Relaxed structures from a DFT study of Au on Si's site next to interstitial F in Si (Fd-3m)

They can include metastable forms, forms that only their symmetry keeps from distorting, and reference structures, such as a clean host or a free molecule. Many lattices were held, and may come from another functional. Learned potentials proposed many of the starting structures, and made any amorphous part.

A supercell with the defect (1 Au, 1 F and 215 Si atoms, net moment 2 μB), relaxed in HSE06:
217
Lattice="16.3327 0 0 0 0 16.3327 0 -16.3327 0" pbc="T T T"
Si 11.572 -15.654 0.681
Si 0.696 -15.627 0.697
Si 6.135 -15.646 0.686
Si 3.408 -12.919 0.686
Si 8.85 -12.93 0.683
Si 14.292 -12.928 0.682
Si 0.676 -10.203 0.676
Si 6.125 -10.206 0.683
Si 11.572 -10.205 0.676
Si 3.399 -7.483 0.68
Si 8.848 -7.486 0.677
Si 14.282 -7.478 0.673
Si 6.126 -4.763 0.683
Si 11.567 -4.777 0.679
Si 3.429 -2.026 0.697
Si 8.85 -2.045 0.677
Si 0.759 -4.743 0.76
Si 14.308 -1.974 0.751
Si 4.768 -14.287 2.044
Si 10.21 -14.293 2.04
Si 2.041 -11.56 2.042
Si 7.487 -11.568 2.04
Si 12.93 -11.567 2.04
Si 4.761 -8.845 2.039
Si 10.211 -8.845 2.038
Si 15.644 -8.845 2.035
Si 7.487 -6.125 2.041
Si 12.937 -6.118 2.042
Si 10.204 -3.41 2.039
Si 7.494 -0.68 2.044
Si 15.657 -14.276 2.052
Si 2.099 -6.124 2.099
Si 4.78 -3.398 2.054
Si 15.673 -3.382 2.075
Si 2.051 -0.672 2.051
Si 12.931 -0.632 2.092
Si 8.853 -15.654 3.404
Si 3.41 -15.646 3.41
Si 14.301 -15.622 3.434
Si 0.685 -12.918 3.409
Si 6.127 -12.928 3.404
Si 11.57 -12.931 3.399
Si 3.402 -10.204 3.402
Si 8.847 -10.207 3.398
Si 14.292 -10.208 3.402
Si 0.68 -7.483 3.399
Si 6.123 -7.486 3.399
Si 11.572 -7.482 3.398
Si 3.441 -4.754 3.441
Si 8.843 -4.764 3.406
Si 14.298 -4.757 3.406
Si 0.697 -2.026 3.431
Si 6.137 -2.037 3.411
Si 11.572 -2.045 3.399
Si 2.043 -14.287 4.768
Si 7.487 -14.293 4.762
Si 12.928 -14.281 4.774
Si 4.762 -11.569 4.762
Si 10.205 -11.573 4.756
Si 15.653 -11.564 4.767
Si 7.481 -8.85 4.755
Si 2.038 -8.845 4.761
Si 12.929 -8.848 4.759
Si 4.783 -6.127 4.783
Si 10.207 -6.126 4.761
Si 15.655 -6.124 4.764
Si 2.054 -3.397 4.781
Si 7.49 -3.402 4.771
Si 12.932 -3.401 4.765
Si 4.769 -0.679 4.769
Si 10.21 -0.687 4.762
Si 15.658 -0.668 4.78
Si 6.128 -15.652 6.128
Si 11.571 -15.658 6.123
Si 0.686 -15.645 6.136
Si 3.404 -12.928 6.128
Si 8.846 -12.934 6.122
Si 14.294 -12.933 6.119
Si 0.682 -10.206 6.125
Si 6.122 -10.209 6.122
Si 11.566 -10.215 6.113
Si 3.399 -7.486 6.123
Si 8.839 -7.489 6.113
Si 14.291 -7.488 6.12
Si 0.683 -4.763 6.126
Si 6.132 -4.763 6.131
Si 11.568 -4.765 6.121
Si 3.411 -2.037 6.137
Si 8.851 -2.043 6.128
Si 14.292 -2.04 6.126
Si 4.762 -14.293 7.487
Si 10.204 -14.302 7.48
Si 15.654 -14.284 7.487
Si 2.04 -11.569 7.487
Si 7.48 -11.575 7.48
Si 12.922 -11.593 7.463
Si 4.755 -8.851 7.481
Si 10.194 -8.859 7.466
Si 15.65 -8.849 7.483
Si 2.041 -6.125 7.486
Si 7.478 -6.132 7.478
Si 12.925 -6.131 7.478
Si 4.772 -3.402 7.49
Si 10.21 -3.406 7.488
Si 15.651 -3.403 7.485
Si 2.043 -0.68 7.494
Si 7.487 -0.685 7.487
Si 12.932 -0.682 7.488
Si 8.847 -15.66 8.848
Si 14.293 -15.647 8.841
Si 6.122 -12.934 8.846
Si 11.565 -12.945 8.837
Si 14.292 -10.252 8.805
Si 3.398 -10.208 8.847
Si 8.839 -10.216 8.839
Si 0.677 -7.485 8.848
Si 6.114 -7.489 8.838
Si 11.554 -7.503 8.819
Si 3.407 -4.763 8.842
Si 8.827 -4.768 8.827
Si 14.286 -4.769 8.837
Si 0.677 -2.044 8.85
Si 3.404 -15.654 8.853
Si 0.683 -12.93 8.851
Si 6.128 -2.043 8.852
Si 11.573 -2.046 8.851
Si 12.898 -8.927 10.13
Si 2.04 -14.293 10.21
Si 7.48 -14.302 10.204
Si 12.93 -14.295 10.205
Si 4.756 -11.573 10.205
Si 10.193 -11.593 10.192
Si 15.652 -11.572 10.208
Si 7.466 -8.86 10.194
Si 2.038 -8.845 10.211
Si 10.166 -6.151 10.165
Si 4.761 -6.126 10.206
Si 15.633 -6.133 10.203
Si 2.04 -3.41 10.203
Si 7.488 -3.407 10.21
Si 12.931 -3.417 10.207
Si 4.762 -0.687 10.21
Si 10.211 -0.686 10.211
Si 15.649 -0.676 10.202
Si 14.265 -7.594 11.459
Si 11.509 -4.779 11.509
Si 0.68 -15.654 11.572
Si 6.123 -15.658 11.571
Si 11.572 -15.655 11.572
Si 3.399 -12.932 11.57
Si 8.837 -12.945 11.565
Si 14.291 -12.935 11.567
Si 0.676 -10.205 11.572
Si 6.114 -10.215 11.566
Si 11.55 -10.241 11.551
Si 3.399 -7.483 11.57
Si 8.819 -7.503 11.554
Si 0.681 -4.778 11.565
Si 6.121 -4.765 11.568
Si 3.399 -2.045 11.572
Si 8.851 -2.046 11.573
Si 14.284 -2.034 11.563
Si 12.695 -6.401 12.696
Si 4.773 -14.282 12.928
Si 10.206 -14.295 12.93
Si 15.654 -14.29 12.931
Si 2.04 -11.568 12.93
Si 7.463 -11.593 12.922
Si 12.924 -11.578 12.923
Si 10.13 -8.927 12.899
Si 4.76 -8.848 12.929
Si 15.632 -8.847 12.923
Si 2.044 -6.118 12.936
Si 7.479 -6.131 12.925
Si 4.765 -3.402 12.932
Si 10.207 -3.417 12.931
Si 15.786 -3.268 12.854
Si 7.488 -0.683 12.931
Si 12.938 -0.677 12.936
Si 2.09 -0.633 12.931
F 13.697 -5.613 13.696
Si 3.432 -15.623 14.301
Si 8.841 -15.647 14.292
Si 14.298 -15.649 14.298
Si 0.681 -12.928 14.292
Si 6.119 -12.933 14.294
Si 11.567 -12.934 14.291
Si 8.805 -10.253 14.293
Si 3.402 -10.209 14.292
Si 14.283 -10.216 14.284
Si 11.458 -7.594 14.266
Si 0.674 -7.479 14.28
Si 6.121 -7.488 14.291
Si 3.406 -4.758 14.298
Si 8.837 -4.769 14.287
Si 0.749 -1.975 14.309
Si 6.126 -2.04 14.292
Si 11.565 -2.034 14.284
Au 15.039 -3.985 15.034
Si 15.65 -11.568 15.65
Si 2.036 -8.845 15.645
Si 12.923 -8.847 15.632
Si 10.204 -6.132 15.633
Si 10.202 -0.676 15.649
Si 2.052 -14.277 15.657
Si 7.487 -14.285 15.655
Si 12.931 -14.29 15.654
Si 4.766 -11.564 15.653
Si 10.208 -11.572 15.652
Si 7.483 -8.85 15.65
Si 4.764 -6.124 15.654
Si 2.075 -3.383 15.673
Si 7.485 -3.403 15.651
Si 4.779 -0.669 15.658
Si 15.671 -0.65 15.672
Si 15.788 -6.169 15.786
Si 12.859 -3.268 15.784

A supercell with the defect (1 Au, 1 F and 215 Si atoms), relaxed in HSE06:
217
Lattice="16.3327 0 0 0 0 16.3327 0 -16.3327 0" pbc="T T T"
Si 0.684 -15.651 0.679
Si 6.125 -15.658 0.668
Si 11.575 -15.635 0.69
Si 3.4 -12.937 0.677
Si 8.844 -12.919 0.691
Si 14.289 -12.925 0.685
Si 0.673 -10.208 0.682
Si 6.116 -10.224 0.679
Si 11.562 -10.2 0.696
Si 3.385 -7.492 0.683
Si 8.843 -7.489 0.683
Si 14.282 -7.481 0.686
Si 0.679 -4.759 0.658
Si 6.118 -4.765 0.677
Si 11.574 -4.76 0.683
Si 3.403 -2.041 0.664
Si 8.849 -2.037 0.68
Si 14.307 -2.031 0.689
Si 4.766 -14.299 2.033
Si 10.212 -14.263 2.037
Si 15.651 -14.289 2.04
Si 2.035 -11.574 2.037
Si 12.925 -11.562 2.047
Si 4.75 -8.866 2.029
Si 15.636 -8.848 2.042
Si 1.995 -6.134 2.015
Si 7.478 -6.127 2.035
Si 4.751 -3.403 2.028
Si 10.212 -3.397 2.037
Si 15.671 -3.396 2.035
Si 2.048 -0.682 2.034
Si 7.485 -0.675 2.034
Si 12.938 -0.669 2.042
Si 7.48 -11.562 2.056
Si 10.202 -8.835 2.059
Si 12.927 -6.116 2.053
Si 3.334 -4.756 3.341
Si 3.405 -15.655 3.398
Si 8.846 -15.619 3.37
Si 14.29 -15.641 3.409
Si 0.674 -12.928 3.403
Si 6.12 -12.94 3.398
Si 11.562 -12.908 3.413
Si 3.389 -10.215 3.401
Si 8.833 -10.189 3.422
Si 14.276 -10.199 3.41
Si 0.651 -7.486 3.403
Si 6.108 -7.499 3.377
Si 11.556 -7.465 3.424
Si 8.844 -4.761 3.386
Si 14.305 -4.751 3.391
Si 0.687 -2.033 3.402
Si 6.115 -2.038 3.387
Si 11.574 -2.032 3.394
Si 4.65 -6.163 4.646
Si 7.473 -3.41 4.732
Si 12.95 -3.386 4.746
Si 10.205 -0.636 4.71
Si 2.042 -14.292 4.757
Si 7.486 -14.291 4.762
Si 12.923 -14.277 4.765
Si 4.755 -11.583 4.751
Si 15.636 -11.567 4.761
Si 10.199 -11.548 4.781
Si 2.008 -8.861 4.752
Si 7.466 -8.821 4.785
Si 12.916 -8.832 4.777
Si 10.2 -6.085 4.783
Si 15.632 -6.119 4.773
Si 2.036 -3.401 4.765
Si 4.764 -0.683 4.764
Si 15.66 -0.671 4.76
Si 5.979 -4.786 5.943
Si 8.826 -1.971 6.033
Si 6.124 -15.653 6.125
Si 0.686 -15.646 6.124
Si 11.572 -15.647 6.119
Si 3.395 -12.934 6.124
Si 8.845 -12.929 6.126
Si 14.282 -12.919 6.13
Si 0.653 -10.211 6.127
Si 6.111 -10.228 6.115
Si 11.552 -10.178 6.148
Si 3.364 -7.507 6.106
Si 14.258 -7.464 6.147
Si 0.672 -4.762 6.125
Si 11.577 -4.71 6.118
Si 3.408 -2.046 6.129
Si 14.302 -2.025 6.121
Si 8.838 -7.442 6.157
Si 7.102 -6.317 7.284
Si 10.311 -3.148 7.339
Si 4.761 -14.294 7.482
Si 10.213 -14.288 7.483
Si 15.669 -14.268 7.48
Si 2.007 -11.593 7.478
Si 7.478 -11.575 7.485
Si 12.92 -11.552 7.493
Si 4.659 -8.954 7.452
Si 10.187 -8.815 7.522
Si 15.632 -8.837 7.489
Si 2.032 -6.131 7.479
Si 12.891 -6.089 7.51
Si 4.776 -3.433 7.463
Si 15.649 -3.397 7.486
Si 2.045 -0.683 7.483
Si 7.501 -0.677 7.477
Si 13.003 -0.605 7.481
F 7.38 -5.147 8.408
Si 3.431 -15.682 8.843
Si 8.859 -15.651 8.847
Si 6.121 -12.937 8.847
Si 11.573 -12.928 8.849
Si 8.84 -10.219 8.85
Si 5.988 -7.651 8.829
Si 0.671 -7.486 8.848
Si 3.408 -4.779 8.833
Si 6.22 -2.126 8.824
Si 0.686 -2.044 8.846
Si 11.649 -1.946 8.809
Si 14.338 -15.607 8.851
Si 0.682 -12.938 8.853
Si 3.341 -10.263 8.855
Si 14.275 -10.191 8.859
Si 11.508 -7.421 8.897
Si 14.285 -4.751 8.855
Au 9.578 -4.338 9.22
Si 2.056 -14.313 10.204
Si 7.491 -14.294 10.204
Si 12.949 -14.276 10.21
Si 4.75 -11.586 10.208
Si 10.209 -11.572 10.211
Si 15.652 -11.562 10.211
Si 7.464 -8.881 10.204
Si 2.031 -8.85 10.21
Si 12.906 -8.818 10.221
Si 4.764 -6.153 10.186
Si 15.647 -6.121 10.209
Si 2.052 -3.412 10.198
Si 12.915 -3.392 10.203
Si 4.82 -0.734 10.186
Si 10.253 -0.655 10.199
Si 15.66 -0.68 10.207
Si 7.593 -3.394 10.312
Si 10.208 -6.202 10.493
Si 6.171 -4.813 11.546
Si 0.693 -15.663 11.568
Si 6.142 -15.672 11.557
Si 11.589 -15.631 11.575
Si 3.402 -12.949 11.57
Si 8.848 -12.933 11.571
Si 14.301 -12.922 11.577
Si 0.68 -10.21 11.576
Si 6.109 -10.228 11.575
Si 11.566 -10.209 11.575
Si 3.4 -7.489 11.569
Si 14.294 -7.481 11.581
Si 0.685 -4.765 11.565
Si 3.43 -2.062 11.552
Si 8.931 -2.002 11.618
Si 14.29 -2.042 11.564
Si 8.794 -7.583 11.665
Si 11.628 -4.768 11.654
Si 4.771 -14.312 12.92
Si 10.218 -14.281 12.936
Si 15.663 -14.294 12.927
Si 2.043 -11.579 12.928
Si 7.483 -11.581 12.934
Si 12.936 -11.564 12.935
Si 4.758 -8.853 12.933
Si 15.652 -8.85 12.935
Si 2.04 -6.129 12.929
Si 4.795 -3.426 12.905
Si 15.658 -3.4 12.925
Si 2.063 -0.693 12.916
Si 7.505 -0.666 12.947
Si 12.94 -0.676 12.933
Si 10.203 -8.901 12.98
Si 7.477 -6.147 12.973
Si 12.982 -6.124 12.986
Si 10.251 -3.397 12.981
Si 3.408 -15.661 14.283
Si 8.864 -15.637 14.306
Si 14.301 -15.649 14.291
Si 0.681 -12.932 14.292
Si 6.124 -12.946 14.285
Si 11.573 -12.921 14.3
Si 3.399 -10.216 14.291
Si 8.839 -10.242 14.325
Si 14.287 -10.203 14.299
Si 0.679 -7.487 14.293
Si 6.108 -7.5 14.317
Si 11.567 -7.488 14.296
Si 3.417 -4.772 14.276
Si 8.854 -4.765 14.301
Si 14.323 -4.755 14.322
Si 6.139 -2.054 14.277
Si 0.692 -2.042 14.279
Si 11.594 -2.025 14.325
Si 2.045 -14.297 15.646
Si 4.762 -11.584 15.644
Si 2.036 -8.855 15.65
Si 2.052 -3.405 15.632
Si 4.771 -0.689 15.636
Si 15.665 -0.68 15.646
Si 7.489 -14.284 15.659
Si 12.936 -14.287 15.652
Si 10.21 -11.576 15.674
Si 15.65 -11.569 15.653
Si 7.481 -8.86 15.665
Si 12.922 -8.844 15.662
Si 4.75 -6.131 15.662
Si 10.211 -6.127 15.66
Si 15.658 -6.128 15.662
Si 7.489 -3.405 15.655
Si 12.95 -3.396 15.672
Si 10.218 -0.668 15.669
